Relaxed point defects in ZnGaPS (R3m)

Each is one defect in a periodic cell, named by the atoms that it adds and removes. Nearby atoms may have rearranged, and its site needn't be the most stable one. Unless it was free, the lattice is the bulk crystal's, which may come from another functional.

Ag in place of one Zn atom (AgGa12P12S12Zn11, charge -1), relaxed in r2SCAN:
48
Lattice="-7.6687 2.2138 -6.2785 -1.9172 -7.7482 -6.2785 -9.5859 1.1069 6.2785" pbc="T T T"
P -9.596 -5.544 -10.121
Ga -9.582 -3.346 -9.442
S -3.952 -6.579 -7.157
S -7.675 -0.146 -7.162
S -13.396 -3.327 -7.115
S -9.59 -3.331 -7.086
S -5.757 -3.322 -7.125
Zn -15.346 -4.423 -6.3
Zn -11.497 -4.444 -6.259
Zn -7.664 -4.435 -6.284
Zn -3.852 -4.439 -6.28
Zn -13.417 -1.115 -6.273
Zn -9.585 -1.118 -6.262
Zn -5.768 -1.115 -6.279
Ag -7.686 2.19 -6.255
P -15.358 -4.432 -3.963
P -7.648 -4.424 -3.951
P -17.261 -1.137 -3.962
P -11.514 -4.441 -3.924
P -3.823 -4.433 -3.933
P -13.42 -1.115 -3.933
P -9.59 -1.108 -3.915
P -5.745 -1.102 -3.932
P -11.494 2.202 -3.913
Ga -13.452 -5.528 -3.176
Ga -9.566 -5.524 -3.194
Ga -5.739 -5.536 -3.19
Ga -15.342 -2.225 -3.195
Ga -11.503 -2.226 -3.183
Ga -7.659 -2.212 -3.191
Ga -3.836 -2.221 -3.177
Ga -13.423 1.104 -3.187
Ga -5.769 1.117 -3.164
Ga -9.57 1.105 -3.141
S -9.48 -5.479 -0.902
S -11.505 -2.219 -0.833
S -7.653 -2.205 -0.839
S -3.833 -2.213 -0.824
S -13.417 1.096 -0.837
S -9.614 1.085 -0.788
S -5.761 1.093 -0.807
Zn -9.579 -3.341 -0.02
Zn -11.528 -0.023 0.041
Zn -7.679 -0.006 0.018
Zn -3.836 0.012 0.02
P -11.501 -0.009 2.374
P -7.676 -0.004 2.354
Ga -9.583 -1.151 3.098

Ag in place of one Zn atom (AgGa12P12S12Zn11, charge +1), loosely relaxed in r2SCAN:
48
Lattice="-7.6687 2.2138 -6.2785 -1.9172 -7.7482 -6.2785 -9.5859 1.1069 6.2785" pbc="T T T"
P -9.558 -5.547 -9.973
Ga -9.576 -3.31 -9.468
S -7.652 -0.378 -7.26
S -13.491 -3.29 -7.163
S -5.71 -3.43 -7.124
S -9.566 -3.342 -7.137
Zn -11.508 -4.383 -6.457
Zn -7.673 -4.44 -6.261
Zn -9.581 -1.177 -6.254
Zn -5.758 -1.232 -6.245
Zn -15.002 -4.636 -6.063
Ag -7.621 1.584 -5.942
P -11.536 -4.279 -4.161
P -17.262 -1.152 -4.025
P -7.72 -4.418 -3.917
P -3.829 -4.422 -3.945
P -9.58 -1.079 -3.932
P -5.75 -1.122 -3.917
P -13.456 -1.047 -3.936
P -15.308 -4.449 -3.804
P -11.468 2.206 -3.846
Ga -9.729 -5.463 -3.365
Ga -13.273 -5.482 -3.258
Ga -5.784 -5.506 -3.245
Ga -15.342 -2.19 -3.191
Ga -7.683 -2.203 -3.191
Ga -3.837 -2.211 -3.186
Ga -11.518 -2.128 -3.225
Ga -13.443 1.159 -3.152
Ga -9.548 1.088 -3.099
Ga -5.74 1.063 -3.108
S -10.381 -5.259 -1.051
S -12.525 -5.286 -0.991
S -11.518 -1.996 -0.877
S -3.831 -2.288 -0.831
S -7.71 -2.22 -0.849
S -13.488 1.117 -0.807
S -9.61 1.113 -0.771
S -5.702 1.062 -0.76
Zn -9.698 -3.181 -0.052
Zn -5.812 -3.324 0.015
Zn -13.297 -3.203 0.003
Zn -7.694 -0.004 0.012
Zn -11.538 0.109 0.084
Zn -4.162 -0.3 0.215
P -7.69 0.028 2.344
P -11.492 0.019 2.41
Ga -9.572 -1.17 3.023

Ag in place of one Zn atom (AgGa12P12S12Zn11, atomic moments summing to 0.7 μB), relaxed in r2SCAN:
48
Lattice="-7.6687 2.2138 -6.2785 -1.9172 -7.7482 -6.2785 -9.5859 1.1069 6.2785" pbc="T T T"
P -9.59 -5.545 -10.101
Ga -9.589 -3.312 -9.462
S -3.942 -6.585 -7.13
S -9.588 -3.352 -7.107
S -13.388 -3.324 -7.106
S -5.76 -3.327 -7.117
S -7.674 -0.131 -7.132
Zn -15.315 -4.435 -6.286
Zn -11.497 -4.448 -6.258
Zn -7.667 -4.433 -6.274
Zn -3.85 -4.429 -6.281
Zn -13.416 -1.113 -6.27
Zn -9.594 -1.137 -6.283
Zn -5.757 -1.123 -6.281
Ag -7.664 2.208 -6.253
P -15.342 -4.43 -3.947
P -11.507 -4.441 -3.916
P -7.663 -4.43 -3.928
P -3.838 -4.428 -3.938
P -17.255 -1.118 -3.948
P -13.423 -1.116 -3.93
P -9.591 -1.126 -3.935
P -5.748 -1.122 -3.938
P -11.52 2.214 -3.931
Ga -13.441 -5.538 -3.174
Ga -9.584 -5.542 -3.178
Ga -5.748 -5.536 -3.175
Ga -15.346 -2.222 -3.183
Ga -11.51 -2.225 -3.181
Ga -7.668 -2.215 -3.177
Ga -3.834 -2.222 -3.182
Ga -13.429 1.096 -3.184
Ga -9.62 1.085 -3.19
Ga -5.738 1.087 -3.184
S -9.465 -5.478 -0.854
S -11.498 -2.219 -0.833
S -7.651 -2.2 -0.83
S -3.831 -2.216 -0.833
S -13.415 1.099 -0.836
S -9.595 1.098 -0.828
S -5.774 1.108 -0.828
Zn -9.572 -3.319 -0.008
Zn -11.517 -0.015 0.012
Zn -7.681 -0.001 0.013
Zn -3.856 0.004 0.001
P -11.499 -0.005 2.355
P -7.677 -0.007 2.355
Ga -9.592 -1.132 3.104
